Relaxed point defects in InGa3N4 (I-42m)

Each is one defect in a periodic cell, named by the atoms that it adds and removes. Nearby atoms may have rearranged, and its site needn't be the most stable one. Unless it was free, the lattice is the bulk crystal's, which may come from another functional.

One N vacancy (Ga30In10N39, charge +1), loosely relaxed in r2SCAN:
79
Lattice="4.6292 0 9.2005 -9.2584 4.6292 0 -4.6292 -9.2584 0" pbc="T T T"
In -13.719 -4.469 0.152
N -10.483 -5.904 1.198
N -5.889 -5.836 1.195
N -8.033 -3.391 1.207
N -3.37 -3.364 1.214
N -10.552 -1.287 1.205
N -5.87 -1.243 1.214
N -1.184 -1.19 1.202
N -8.031 1.221 1.212
N -3.378 1.238 1.214
Ga -6.966 -4.607 2.305
Ga -2.329 -4.626 2.285
Ga -9.273 -2.329 2.285
Ga -4.626 -2.306 2.299
Ga -6.949 -0.01 2.295
Ga -2.311 -0.011 2.287
Ga -9.271 2.3 2.282
Ga -4.611 2.287 2.305
Ga -4.77 -6.854 2.372
Ga -11.505 -4.766 2.358
N -8.188 -5.707 3.379
N -3.563 -5.723 3.36
N -10.365 -3.57 3.355
N -5.703 -3.553 3.376
N -1.084 -3.569 3.367
N -8.203 -1.091 3.365
N -3.546 -1.071 3.383
N 1.068 -1.094 3.388
N -5.709 1.069 3.381
N -1.077 1.072 3.394
In -2.324 -6.953 4.602
Ga -9.262 -4.639 4.604
Ga -4.642 -4.624 4.603
In -6.948 -2.309 4.593
In -2.308 -2.316 4.594
Ga -9.265 -0.01 4.59
Ga -4.626 0.004 4.603
Ga 0.01 -0.001 4.622
In -6.934 2.294 4.625
In -2.34 2.315 4.625
N -3.537 -8.191 5.833
N -5.705 -5.71 5.815
N -1.084 -5.713 5.805
N -8.19 -3.55 5.801
N -3.547 -3.561 5.806
N 1.063 -3.563 5.814
N -5.706 -1.077 5.813
N -1.076 -1.076 5.816
N -3.568 1.081 5.837
N -5.704 3.553 5.821
Ga -4.63 -6.952 6.899
Ga -0.013 -6.95 6.888
Ga -6.961 -4.641 6.887
Ga -2.312 -4.635 6.895
Ga -4.619 -2.315 6.878
Ga 0.001 -2.312 6.905
Ga -6.935 0.012 6.889
Ga -2.321 -0.005 6.903
Ga 2.347 -0.002 6.936
Ga -4.63 2.34 6.934
N -1.189 -8.03 8.024
N -3.385 -5.878 7.972
N -5.862 -3.408 7.96
N -1.244 -3.391 7.976
N -3.397 -1.251 7.979
N -8.037 -1.23 7.965
N 1.244 -1.238 7.984
N -5.869 1.237 7.986
N -1.243 1.233 7.977
N -3.401 3.428 8.021
Ga -6.924 -2.296 9.108
Ga -2.312 -6.951 9.186
In -4.621 -4.642 9.185
In 0.013 -4.597 9.194
Ga -2.316 -2.316 9.197
Ga 2.351 -2.277 9.198
In -4.643 -0.018 9.193
In -0.001 -0.001 9.199
Ga -2.332 2.295 9.185

One N vacancy (Ga30In10N39, charge -1), loosely relaxed in r2SCAN:
79
Lattice="4.6292 0 9.2005 -9.2584 4.6292 0 -4.6292 -9.2584 0" pbc="T T T"
Ga -6.931 -6.94 0.001
In -4.633 -4.612 0.01
Ga -11.676 -2.328 0.029
Ga -2.274 -2.272 0.004
In -9.287 -0.025 0.005
In -4.62 0.005 0.005
In -13.635 -4.483 0.221
N -10.406 -5.998 1.183
N -5.97 -5.763 1.199
N -8.065 -3.362 1.2
N -3.374 -3.356 1.212
N -10.569 -1.268 1.222
N -5.871 -1.241 1.212
N -1.17 -1.2 1.208
N -8.026 1.214 1.208
N -3.346 1.208 1.219
Ga -4.65 -6.841 2.193
Ga -11.542 -4.782 2.197
Ga -7.002 -4.58 2.309
Ga -2.342 -4.618 2.303
Ga -9.303 -2.326 2.288
Ga -4.628 -2.305 2.301
Ga -6.951 -0.013 2.296
Ga -2.267 -0.005 2.303
Ga -9.25 2.304 2.291
Ga -4.574 2.255 2.312
N -10.394 -3.605 3.322
N -8.192 -5.71 3.396
N -3.573 -5.673 3.39
N -1.077 -3.559 3.374
N -5.721 -3.533 3.384
N -8.212 -1.089 3.368
N -3.537 -1.075 3.38
N 1.093 -1.103 3.389
N -5.705 1.05 3.387
N -1.027 1.109 3.364
In -2.342 -6.958 4.563
In -6.925 -6.943 4.598
Ga -9.288 -4.646 4.591
Ga -4.644 -4.606 4.612
Ga -0.012 -4.639 4.597
In -6.962 -2.304 4.607
In -2.311 -2.32 4.605
Ga -4.618 -0.008 4.605
Ga 0.024 0.009 4.594
In -6.931 2.296 4.615
N -3.526 -8.195 5.836
N -5.706 -5.694 5.827
N -1.094 -5.723 5.802
N -8.21 -3.557 5.798
N 1.065 -3.563 5.818
N -3.563 -3.537 5.836
N -5.711 -1.072 5.82
N -1.064 -1.073 5.807
N -3.554 1.075 5.815
N -5.709 3.545 5.827
Ga -4.625 -6.951 6.89
Ga -0.019 -6.956 6.901
Ga -6.972 -4.636 6.905
Ga -2.318 -4.635 6.894
Ga -4.647 -2.308 6.916
Ga 0.007 -2.306 6.903
Ga -6.944 0.004 6.903
Ga -2.316 -0.005 6.887
Ga 2.361 0.004 6.947
Ga -4.62 2.324 6.92
N -3.388 -5.881 7.967
N -5.91 -3.379 8.001
N -1.244 -3.381 7.971
N -8.046 -1.227 7.962
N -3.397 -1.234 7.981
N 1.249 -1.236 7.986
N -5.871 1.236 7.988
N -1.233 1.218 7.962
N -3.395 3.392 7.995
N -1.169 -8.047 8.055
In -4.644 -4.646 9.187
Ga -2.323 -2.312 9.196
Ga -2.318 2.286 9.175

One Ga vacancy (Ga29In10N40, charge -3), loosely relaxed in r2SCAN:
79
Lattice="4.6292 0 9.2005 -9.2584 4.6292 0 -4.6292 -9.2584 0" pbc="T T T"
Ga -6.969 -6.924 0.012
Ga -11.556 -2.34 0.02
In -4.61 -9.165 0.095
In -4.648 -4.735 0.116
N -10.446 -5.915 1.208
N -6.052 -5.788 1.156
N -12.477 -3.481 1.156
N -3.391 -3.375 1.2
N -8.075 -3.341 1.21
N -1.23 -1.254 1.202
N -10.487 -1.196 1.21
N -5.884 -1.243 1.202
N -7.997 1.243 1.21
N -3.404 1.195 1.212
Ga -11.538 -4.632 2.275
Ga -6.979 -4.625 2.273
Ga -2.311 -4.6 2.323
Ga -9.288 -2.291 2.303
Ga -4.655 -2.341 2.289
Ga -6.941 -0.003 2.299
Ga -2.315 -0.03 2.32
Ga -9.226 2.343 2.292
Ga -4.605 2.29 2.3
N -8.205 -5.706 3.392
N -3.461 -5.537 3.446
N -10.316 -3.551 3.397
N -5.747 -3.542 3.381
N -1.016 -3.509 3.38
N -8.182 -1.065 3.388
N -3.6 -1.129 3.381
N 1.127 -1.094 3.385
N -5.701 1.06 3.388
N -1.167 0.887 3.458
In -6.854 -6.956 4.484
In -2.402 -6.929 4.505
Ga -9.257 -4.626 4.606
Ga -4.608 -4.613 4.578
Ga -0.011 -4.63 4.608
In -6.949 -2.31 4.611
In -2.303 -2.316 4.591
Ga -4.611 -0.003 4.602
Ga -0.014 -0.032 4.582
In -6.932 2.303 4.614
N -3.559 -8.2 5.801
N -5.719 -5.691 5.793
N -1.078 -5.726 5.81
N 1.083 -3.565 5.831
N -8.186 -3.549 5.829
N -3.544 -3.52 5.839
N -5.707 -1.063 5.825
N -3.546 1.096 5.801
N -5.704 3.558 5.826
N -1.062 -1.12 5.858
Ga -4.645 -6.945 6.855
Ga -0.014 -6.942 6.913
Ga -6.945 -4.634 6.905
Ga -2.313 -4.644 6.896
Ga -4.616 -2.303 6.896
Ga -0.004 -2.348 6.931
Ga -6.951 -0.009 6.926
Ga -2.311 0.006 6.87
Ga 2.314 0.015 6.899
Ga -4.608 2.327 6.897
N -3.43 -5.883 7.934
N -5.838 -3.383 7.945
N -1.252 -8.02 7.992
N -1.223 -3.423 8.005
N -8.013 -1.247 7.996
N -3.381 -1.222 7.977
N 1.245 -1.242 7.977
N -5.861 1.242 7.976
N -1.243 1.237 7.963
N -3.402 3.4 7.993
In -4.626 -4.631 9.188
Ga -2.321 -2.335 9.189
Ga 2.32 -2.311 9.198
In -4.617 0.012 9.198
In -0.009 -0.005 9.186
Ga -2.306 2.329 9.19

One Ga vacancy (Ga29In10N40, charge -2, atomic moments summing to 0.7 μB), loosely relaxed in r2SCAN:
79
Lattice="4.6292 0 9.2005 -9.2584 4.6292 0 -4.6292 -9.2584 0" pbc="T T T"
Ga -11.561 -2.34 0.029
In -4.6 -9.186 0.075
In -4.614 -4.713 0.092
N -6.074 -5.753 1.125
N -10.447 -5.914 1.209
N -12.501 -3.481 1.163
N -8.062 -3.353 1.21
N -3.385 -3.373 1.205
N -1.229 -1.254 1.199
N -10.485 -1.202 1.209
N -5.878 -1.243 1.208
N -7.995 1.243 1.209
N -3.404 1.196 1.211
Ga -11.538 -4.633 2.271
Ga -6.993 -4.604 2.309
Ga -2.302 -4.602 2.32
Ga -9.284 -2.293 2.303
Ga -4.652 -2.339 2.291
Ga -2.338 -0.053 2.289
Ga -6.943 -0.002 2.3
Ga -9.224 2.339 2.289
Ga -4.612 2.289 2.302
N -8.204 -5.709 3.395
N -3.47 -5.54 3.436
N -10.316 -3.554 3.391
N -5.741 -3.54 3.388
N -1.016 -3.511 3.376
N -8.181 -1.068 3.386
N -3.59 -1.125 3.387
N 1.124 -1.089 3.381
N -5.7 1.059 3.388
N -1.219 0.881 3.484
In -6.887 -6.934 4.537
In -2.39 -6.921 4.499
Ga -9.262 -4.622 4.608
Ga -4.606 -4.611 4.584
Ga -0.009 -4.631 4.604
In -6.95 -2.304 4.617
In -2.304 -2.333 4.592
Ga -4.618 -0.006 4.603
Ga 0.016 -0.026 4.582
In -6.934 2.301 4.611
N -3.552 -8.189 5.797
N -5.708 -5.687 5.804
N -1.077 -5.725 5.808
N -8.185 -3.552 5.828
N 1.081 -3.566 5.83
N -3.543 -3.523 5.845
N -5.705 -1.064 5.828
N -1.065 -1.106 5.837
N -3.547 1.087 5.804
N -5.704 3.555 5.822
Ga -4.636 -6.943 6.864
Ga -0.011 -6.944 6.908
Ga -6.944 -4.629 6.91
Ga -2.309 -4.644 6.891
Ga -4.618 -2.302 6.902
Ga 0.004 -2.342 6.922
Ga -6.949 -0.009 6.923
Ga -2.309 0.005 6.877
Ga 2.316 0.011 6.893
Ga -4.614 2.324 6.897
N -3.416 -5.876 7.95
N -1.246 -8.026 7.988
N -5.843 -3.38 7.953
N -1.222 -3.422 8.008
N -8.012 -1.252 7.996
N -3.375 -1.225 7.979
N 1.244 -1.24 7.974
N -5.86 1.239 7.975
N -1.238 1.239 7.961
N -3.397 3.392 7.985
Ga -2.349 -6.959 9.195
In -4.637 -4.627 9.189
Ga -2.319 -2.327 9.194
Ga 2.322 -2.312 9.192
In -4.615 0.01 9.199
In -0.015 -0.009 9.182
Ga -2.305 2.327 9.189

One In vacancy (Ga30In9N40, charge -3), relaxed in r2SCAN:
79
Lattice="4.6292 0 9.2005 -9.2584 4.6292 0 -4.6292 -9.2584 0" pbc="T T T"
In -9.278 -4.637 0
Ga -11.626 -2.367 0.019
Ga -2.259 -2.265 0.017
N -10.498 -5.878 1.225
N -5.876 -5.871 1.215
N -12.626 -3.367 1.243
N -8.019 -3.391 1.215
N -3.398 -3.403 1.203
N -1.262 -1.262 1.24
N -10.485 -1.229 1.201
N -5.865 -1.24 1.211
N -8.009 1.238 1.219
N -3.388 1.244 1.222
Ga -4.609 -7.003 2.245
Ga -11.635 -4.609 2.241
Ga -0.02 -2.254 2.237
Ga -2.25 -0.017 2.239
Ga -6.939 -4.644 2.291
Ga -2.313 -4.634 2.293
Ga -9.274 -2.316 2.294
Ga -4.615 -2.318 2.29
Ga -6.946 0.008 2.29
Ga -4.626 2.311 2.29
N -8.177 -5.711 3.384
N -3.556 -5.699 3.384
N -10.324 -3.562 3.381
N -5.708 -3.55 3.375
N -1.061 -3.564 3.376
N -8.174 -1.08 3.377
N -3.563 -1.073 3.377
N 1.077 -1.084 3.387
N -5.707 1.073 3.382
N -1.083 1.081 3.391
In -2.316 -6.955 4.595
Ga -9.257 -4.628 4.602
Ga -4.626 -4.63 4.597
In -6.946 -2.321 4.609
In -2.303 -2.311 4.566
Ga -9.258 -0.001 4.597
Ga -4.623 0.001 4.597
Ga 0.002 0.003 4.59
In -6.94 2.329 4.598
In -2.307 2.315 4.617
N -3.562 -8.19 5.81
N -5.696 -5.69 5.817
N -1.069 -5.702 5.807
N -8.176 -3.553 5.807
N 1.081 -3.554 5.813
N -3.548 -3.538 5.811
N -5.705 -1.074 5.816
N -1.076 -1.084 5.814
N -3.56 1.068 5.814
N -5.701 3.55 5.806
Ga -4.628 -6.944 6.898
Ga -2.315 -4.643 6.891
Ga -4.636 -2.318 6.905
Ga 0.01 -2.313 6.904
Ga -6.943 0.001 6.912
Ga -2.313 0.009 6.897
Ga 2.375 0.023 6.947
Ga -0.022 -7.007 6.95
Ga -7.002 -4.651 6.958
Ga -4.605 2.378 6.955
N -1.257 -8.003 7.953
N -3.399 -5.857 7.986
N -5.866 -3.383 7.978
N -1.239 -3.396 7.978
N -8.014 -1.244 7.969
N -3.387 -1.239 7.98
N 1.244 -1.249 7.973
N -5.869 1.24 7.971
N -1.226 1.224 7.988
N -3.362 3.366 7.958
Ga -2.263 -6.999 9.172
In 0.006 -4.653 9.196
Ga -2.313 -2.316 9.198
In -4.63 0.02 9.196
In 0.025 0.003 9.197
Ga -2.361 2.362 9.178

One In vacancy (Ga30In9N40, charge -2, atomic moments summing to 0.7 μB), loosely relaxed in r2SCAN:
79
Lattice="4.6292 0 9.2005 -9.2584 4.6292 0 -4.6292 -9.2584 0" pbc="T T T"
Ga -6.918 -6.969 0.021
In -4.622 -4.652 -0.001
In -9.274 -4.634 0.001
Ga -11.621 -2.374 0.028
N -3.377 -7.998 1.239
N -10.497 -5.874 1.223
N -5.868 -5.87 1.229
N -8.015 -3.392 1.215
N -3.39 -3.399 1.202
N -10.478 -1.225 1.197
N -5.864 -1.241 1.213
N -8.003 1.245 1.212
N -3.393 1.242 1.229
N -1.31 -1.294 1.268
Ga -11.635 -4.602 2.234
Ga -9.246 2.365 2.247
Ga -4.595 -7.002 2.253
Ga -6.94 -4.637 2.301
Ga -2.307 -4.638 2.289
Ga -9.273 -2.316 2.292
Ga -4.616 -2.319 2.291
Ga -6.946 0.007 2.29
Ga -2.272 0.007 2.27
Ga -4.633 2.322 2.299
N -8.175 -5.71 3.39
N -3.553 -5.689 3.382
N -10.321 -3.567 3.376
N -5.7 -3.551 3.378
N -1.06 -3.551 3.369
N -8.174 -1.08 3.378
N -3.557 -1.074 3.374
N 1.08 -1.08 3.383
N -5.704 1.07 3.38
N -1.081 1.083 3.392
In -2.317 -6.954 4.573
In -6.932 -6.937 4.628
Ga -9.258 -4.624 4.601
Ga -4.618 -4.628 4.6
In -6.943 -2.322 4.604
In -2.306 -2.313 4.576
Ga -9.257 -0.004 4.593
Ga -4.622 0 4.598
Ga 0.003 0.002 4.589
In -6.94 2.32 4.593
N -3.55 -8.19 5.811
N -5.684 -5.685 5.82
N -1.069 -5.719 5.814
N -8.173 -3.557 5.814
N 1.078 -3.56 5.812
N -3.541 -3.542 5.819
N -5.701 -1.079 5.815
N -1.073 -1.079 5.812
N -3.561 1.066 5.811
N -5.703 3.549 5.806
Ga -4.629 -6.945 6.896
Ga -2.312 -4.645 6.894
Ga -9.241 -2.362 6.934
Ga -4.631 -2.318 6.909
Ga -0.001 -2.32 6.895
Ga -6.94 -0.005 6.905
Ga -2.31 0.015 6.896
Ga 2.34 -0.017 6.916
Ga -4.598 2.374 6.948
Ga -6.993 -4.655 6.963
N -1.323 -7.958 7.912
N -3.386 -5.872 7.99
N -5.863 -3.383 7.981
N -1.236 -3.402 7.981
N 1.235 -1.253 7.972
N -8.009 -1.247 7.976
N -3.38 -1.235 7.978
N -5.867 1.237 7.966
N -1.224 1.23 7.99
N -3.373 3.373 7.951
Ga -2.313 -2.316 9.197
Ga 2.349 -2.291 9.187
In -4.623 0.017 9.194
In 0.012 0.003 9.196
Ga -2.364 2.377 9.17

One interstitial N atom (Ga30In10N41, charge +1, atomic moments summing to 1.5 μB), loosely relaxed in r2SCAN:
81
Lattice="4.6292 0 9.2005 -9.2584 4.6292 0 -4.6292 -9.2584 0" pbc="T T T"
Ga -6.955 -6.934 0.003
In -9.264 -4.62 0.007
Ga -6.949 -2.299 0.001
In -9.215 0.042 0.001
In -4.617 -0.013 0.006
Ga -6.902 2.291 0
N -3.577 -7.447 1.09
N -10.387 -5.971 1.22
N -5.968 -5.775 1.215
N -12.509 -4.046 1.161
N -8.052 -3.354 1.214
N -3.417 -3.405 1.215
N -1.253 -1.294 1.235
N -10.488 -1.197 1.209
N -5.867 -1.24 1.222
N -3.342 1.202 1.215
N -7.99 1.253 1.232
Ga -7.006 -4.564 2.322
Ga -2.331 -4.611 2.3
Ga -9.271 -2.297 2.293
Ga -4.638 -2.317 2.309
Ga -6.936 -0.007 2.311
Ga -2.292 -0.022 2.3
Ga -4.552 2.248 2.319
Ga -9.243 2.292 2.319
Ga -4.829 -6.729 2.422
Ga -11.371 -4.888 2.458
N -8.178 -5.709 3.409
N -3.573 -5.657 3.419
N -10.323 -3.564 3.391
N -1.081 -3.564 3.379
N -5.722 -3.537 3.397
N -8.195 -1.074 3.385
N -3.536 -1.092 3.375
N 1.099 -1.136 3.437
N -5.681 1.051 3.392
N -1.06 1.086 3.377
In -2.33 -6.941 4.584
Ga -9.237 -4.628 4.635
Ga -4.645 -4.584 4.64
Ga -0.015 -4.634 4.6
In -6.955 -2.296 4.613
In -2.303 -2.321 4.601
Ga -4.611 -0.033 4.593
Ga 0.02 -0.001 4.599
In -6.914 2.26 4.643
In -2.314 2.314 4.638
N -3.555 -8.175 5.811
N -5.699 -5.692 5.835
N -1.096 -5.707 5.81
N 1.052 -3.551 5.812
N -8.18 -3.544 5.839
N -3.553 -3.531 5.833
N -5.702 -1.067 5.822
N -1.068 -1.069 5.804
N -3.542 1.044 5.805
N -5.695 3.552 5.834
Ga -4.625 -6.942 6.908
Ga -0.014 -6.932 6.884
Ga -6.941 -4.622 6.908
Ga -2.325 -4.624 6.901
Ga -4.611 -2.292 6.895
Ga -0.012 -2.309 6.892
Ga -6.944 0.043 6.861
Ga -2.297 -0.01 6.896
Ga 2.288 -0.001 6.879
Ga -4.612 2.272 6.866
N -8.049 -1.156 7.909
N -3.351 3.329 7.937
N -1.242 -8.01 7.983
N -3.396 -5.862 7.984
N -5.874 -3.368 7.99
N -1.259 -3.374 7.972
N -3.385 -1.224 7.985
N 1.243 -1.249 7.976
N -5.863 1.24 7.978
N -1.218 1.22 7.977
Ga -6.844 -2.086 9.028
In -4.774 4.42 9.027
In -0.038 -4.612 9.189
Ga 2.282 -2.353 9.199

One interstitial N atom (Ga30In10N41, charge +3), loosely relaxed in r2SCAN:
81
Lattice="4.6292 0 9.2005 -9.2584 4.6292 0 -4.6292 -9.2584 0" pbc="T T T"
N -3.935 -7.951 1.202
N -10.401 -5.931 1.199
N -5.942 -5.796 1.21
N -12.061 -3.469 1.179
N -8.032 -3.363 1.208
N -3.404 -3.401 1.217
N -1.24 -1.274 1.239
N -10.497 -1.238 1.198
N -5.856 -1.246 1.214
N -7.977 1.248 1.227
N -3.344 1.211 1.203
Ga -6.998 -4.553 2.326
Ga -2.323 -4.61 2.279
Ga -9.233 -2.305 2.295
Ga -4.632 -2.313 2.304
Ga -6.915 -0.015 2.301
Ga -2.315 -0.017 2.3
Ga -4.541 2.243 2.316
Ga -9.226 2.29 2.296
Ga -4.964 -6.662 2.557
Ga -11.251 -4.953 2.558
N -8.174 -5.71 3.401
N -3.557 -5.698 3.378
N -10.293 -3.558 3.412
N -1.059 -3.573 3.35
N -5.703 -3.548 3.391
N -8.176 -1.079 3.372
N -3.535 -1.09 3.373
N 1.115 -1.087 3.387
N -5.677 1.063 3.383
N -1.093 1.08 3.405
In -2.318 -6.943 4.598
Ga -4.626 -4.588 4.629
In -6.936 -2.299 4.606
In -2.271 -2.316 4.569
Ga -9.257 -0.011 4.581
Ga -4.61 -0.03 4.587
Ga 0.022 0.004 4.601
In -6.913 2.255 4.642
Ga -9.205 -4.639 4.664
In -2.351 2.32 4.681
N -3.555 -8.173 5.8
N -5.684 -5.698 5.82
N -1.067 -5.711 5.797
N -3.505 -3.552 5.794
N 1.062 -3.561 5.806
N -8.158 -3.543 5.841
N -5.687 -1.076 5.82
N -1.047 -1.079 5.796
N -3.545 1.029 5.822
N -5.689 3.546 5.84
Ga -4.537 -2.296 6.835
Ga -4.618 -6.943 6.901
Ga -6.921 -4.628 6.885
Ga -2.291 -4.636 6.888
Ga -9.254 -2.304 6.871
Ga -0.003 -2.321 6.894
Ga -6.933 0.038 6.851
Ga -2.273 -0.017 6.893
Ga 2.265 -0.006 6.856
Ga -4.61 2.253 6.865
N -1.257 -7.988 7.948
N -5.792 -3.409 7.928
N -3.371 -5.873 7.963
N -1.234 -3.396 7.973
N -8.022 -1.207 7.951
N -3.361 -1.239 7.976
N 1.252 -1.249 7.975
N -5.856 1.23 7.988
N -1.213 1.229 7.972
N -3.343 3.363 7.965
Ga -6.64 -2.046 8.875
In -4.889 4.365 8.916
Ga -2.328 -6.937 9.193
In -4.576 -4.635 9.188
In -0.011 -4.619 9.196
Ga 2.276 -2.362 9.195
Ga -2.294 -2.313 9.195
In -4.549 0.043 9.187
In 0.011 -0.013 9.199
Ga -2.27 2.288 9.195

One interstitial N atom (Ga30In10N41, charge -1), loosely relaxed in r2SCAN:
81
Lattice="4.6292 0 9.2005 -9.2584 4.6292 0 -4.6292 -9.2584 0" pbc="T T T"
Ga -6.943 -6.929 0.001
In -4.618 -4.707 0.012
In -9.335 -4.602 0.015
Ga -6.951 -2.33 0.007
Ga -2.317 -2.327 0.006
In -9.257 -0.007 0.013
In -4.622 -0.003 0.011
Ga -6.929 2.323 0.011
N -3.927 -7.465 0.927
N -12.091 -3.93 0.932
N -10.382 -5.997 1.241
N -6.008 -5.759 1.241
N -8.079 -3.351 1.223
N -3.405 -3.402 1.213
N -1.214 -1.252 1.213
N -10.521 -1.234 1.221
N -5.872 -1.247 1.221
N -8.006 1.233 1.222
N -3.338 1.198 1.217
Ga -7.023 -4.562 2.324
Ga -2.339 -4.637 2.299
Ga -9.304 -2.308 2.314
Ga -4.635 -2.326 2.3
Ga -6.939 -0.009 2.307
Ga -2.276 -0.018 2.296
Ga -9.238 2.309 2.296
Ga -4.549 2.254 2.318
Ga -4.801 -6.8 2.391
Ga -11.424 -4.788 2.397
N -8.185 -5.712 3.424
N -3.576 -5.665 3.431
N -1.07 -3.563 3.364
N -5.726 -3.532 3.403
N -8.193 -1.074 3.389
N -3.533 -1.093 3.366
N 1.087 -1.111 3.422
N -5.682 1.05 3.388
N -1.099 1.072 3.426
N -10.308 -3.563 3.452
In -2.339 -6.944 4.605
Ga -4.639 -4.593 4.635
Ga -0.01 -4.625 4.602
In -6.956 -2.294 4.631
In -2.287 -2.319 4.586
Ga -4.6 -0.019 4.585
Ga 0.003 -0.006 4.607
In -6.921 2.282 4.616
Ga -9.243 -4.637 4.656
In -2.317 2.322 4.653
N -3.574 -8.185 5.816
N -5.695 -5.693 5.835
N -1.093 -5.695 5.811
N -8.176 -3.552 5.842
N -3.525 -3.53 5.811
N 1.067 -3.544 5.808
N -5.682 -1.052 5.8
N -1.069 -1.084 5.828
N -3.551 1.05 5.82
N -5.708 3.536 5.836
Ga -4.626 -6.938 6.915
Ga -0.009 -6.933 6.9
Ga -6.933 -4.616 6.923
Ga -2.324 -4.628 6.915
Ga -4.596 -2.289 6.87
Ga -0.004 -2.329 6.918
Ga -6.933 0.025 6.87
Ga -2.303 -0.005 6.91
Ga 2.293 -0.004 6.889
Ga -4.62 2.292 6.901
N -1.286 -8.01 7.93
N -5.819 -3.345 7.895
N -7.998 -1.191 7.886
N -3.374 3.348 7.941
N -3.413 -5.85 7.995
N -1.235 -3.407 8.001
N -3.378 -1.232 7.989
N 1.239 -1.249 7.988
N -5.862 1.235 7.986
N -1.229 1.228 7.984
Ga -6.932 -2.286 9.137
In -4.643 4.621 9.152

One interstitial N atom (Ga30In10N41, charge -3), loosely relaxed in r2SCAN:
81
Lattice="4.6292 0 9.2005 -9.2584 4.6292 0 -4.6292 -9.2584 0" pbc="T T T"
In -9.259 -4.581 0.015
N -2.342 -4.631 0
Ga -2.332 -2.492 0.007
Ga -6.938 -2.31 0.016
In -4.622 -0.058 0.01
N -10.478 -5.872 1.211
N -5.851 -5.89 1.197
N -12.624 -3.384 1.194
N -7.931 -3.449 1.236
N -1.258 -1.254 1.208
N -5.954 -1.167 1.245
N -3.403 1.222 1.21
N -8.035 1.262 1.211
N -3.61 -3.152 1.419
N -10.275 -1.447 1.391
Ga -2.315 -4.62 2.081
Ga -4.617 -6.964 2.254
Ga -6.878 -4.651 2.311
Ga -11.565 -4.63 2.28
Ga -0.012 -2.305 2.286
Ga -7.001 0.04 2.327
Ga -2.336 -0.028 2.289
Ga -4.631 2.295 2.296
Ga -9.115 -2.409 2.403
Ga -4.776 -2.19 2.43
N -8.149 -5.747 3.349
N -3.572 -5.689 3.306
N -1.072 -3.57 3.342
N -1.058 1.051 3.345
N -10.313 -3.623 3.395
N 1.087 -1.088 3.384
N -5.719 1.097 3.407
N -5.779 -3.522 3.485
N -8.121 -1.085 3.476
N -3.59 -0.989 3.461
In -2.353 -6.962 4.486
In -2.324 -2.328 4.53
In -6.864 -6.93 4.562
Ga -9.243 -4.688 4.553
Ga -0.029 -4.651 4.607
Ga -4.602 -4.613 4.569
Ga -0.01 -0.021 4.585
Ga -4.635 0.072 4.681
In -6.972 2.285 4.66
In -6.943 -2.264 4.777
N -1.171 -5.746 5.747
N -3.569 -8.19 5.79
N -5.662 -5.691 5.814
N -8.202 -3.645 5.775
N -3.535 -3.543 5.802
N -1.097 -1.088 5.797
N -3.463 1.141 5.791
N -5.709 3.583 5.767
N 1.044 -3.586 5.854
N -5.671 -1.012 5.912
Ga -0.15 -7.081 6.8
Ga -4.499 2.449 6.828
Ga -4.616 -6.948 6.901
Ga -6.89 -4.569 6.905
Ga -2.316 -4.644 6.894
Ga -4.576 -2.282 6.913
Ga -0.04 -2.345 6.894
Ga 2.265 -0.073 6.885
Ga -2.309 0.012 6.901
Ga -6.956 0.015 7.128
N -8.226 -1.48 7.777
N -5.661 1.474 7.823
N -1.338 -8.108 7.974
N -3.4 -5.865 7.992
N -1.257 -3.411 7.989
N -5.826 -3.331 7.978
N 1.203 -1.302 7.972
N -3.362 -1.213 7.999
N -1.215 1.231 7.99
N -3.294 3.469 7.987
Ga -2.319 -6.951 9.197
In 0.093 -4.631 9.194
Ga -6.936 -2.132 9.19
In -4.728 0.009 9.196
Ga -2.308 2.313 9.198
In -4.633 4.626 9.191

One interstitial N atom (Ga30In10N41, charge +2, atomic moments summing to 0.7 μB), loosely relaxed in r2SCAN:
81
Lattice="4.6292 0 9.2005 -9.2584 4.6292 0 -4.6292 -9.2584 0" pbc="T T T"
In -4.633 -4.641 0.002
Ga -6.899 2.3 0.001
N -3.989 -7.893 1.144
N -12.056 -3.488 1.136
N -10.408 -5.915 1.207
N -5.945 -5.807 1.222
N -8.025 -3.366 1.21
N -3.4 -3.407 1.221
N -1.243 -1.266 1.235
N -10.483 -1.241 1.201
N -5.852 -1.245 1.217
N -7.977 1.244 1.222
N -3.355 1.218 1.209
Ga -6.99 -4.567 2.325
Ga -2.32 -4.628 2.281
Ga -9.229 -2.305 2.304
Ga -4.629 -2.317 2.307
Ga -6.915 -0.013 2.304
Ga -2.32 -0.011 2.31
Ga -9.225 2.296 2.29
Ga -4.559 2.266 2.318
Ga -4.93 -6.747 2.515
Ga -11.31 -4.839 2.488
N -8.173 -5.706 3.405
N -3.567 -5.719 3.37
N -5.702 -3.551 3.392
N -1.055 -3.574 3.351
N -10.271 -3.549 3.428
N -8.167 -1.075 3.38
N -3.54 -1.091 3.379
N 1.11 -1.069 3.372
N -5.679 1.069 3.385
N -1.129 1.074 3.437
In -2.309 -6.943 4.598
Ga -4.621 -4.601 4.616
In -6.928 -2.301 4.609
In -2.271 -2.321 4.568
Ga -9.247 -0.004 4.587
Ga -4.61 -0.019 4.593
Ga 0.01 0.004 4.599
In -6.927 2.279 4.622
Ga -9.212 -4.63 4.656
In -2.355 2.322 4.68
N -3.558 -8.175 5.793
N -5.68 -5.702 5.817
N -1.057 -5.71 5.802
N -3.499 -3.56 5.784
N 1.077 -3.561 5.816
N -8.151 -3.548 5.842
N -5.681 -1.072 5.819
N -1.051 -1.084 5.802
N -3.553 1.041 5.837
N -5.692 3.546 5.832
Ga -4.538 -2.305 6.833
Ga -4.616 -6.945 6.897
Ga -6.904 -4.621 6.884
Ga -2.287 -4.636 6.886
Ga -9.249 -2.312 6.878
Ga 0.001 -2.322 6.897
Ga -6.925 0.022 6.872
Ga -2.278 -0.016 6.896
Ga 2.267 -0.007 6.852
Ga -4.617 2.271 6.878
N -1.276 -7.998 7.932
N -5.76 -3.403 7.899
N -3.37 -5.873 7.961
N -1.225 -3.404 7.979
N -8.005 -1.232 7.964
N -3.357 -1.242 7.974
N 1.251 -1.249 7.976
N -5.855 1.232 7.994
N -1.214 1.232 7.975
N -3.345 3.377 7.97
Ga -6.681 -2.153 8.941
In -4.855 4.419 8.954
Ga -2.328 -6.939 9.193
In -4.577 -4.633 9.184
Ga 2.281 -2.357 9.2
Ga -2.29 -2.315 9.196
In -4.56 0.026 9.19
In 0.013 -0.011 9.199
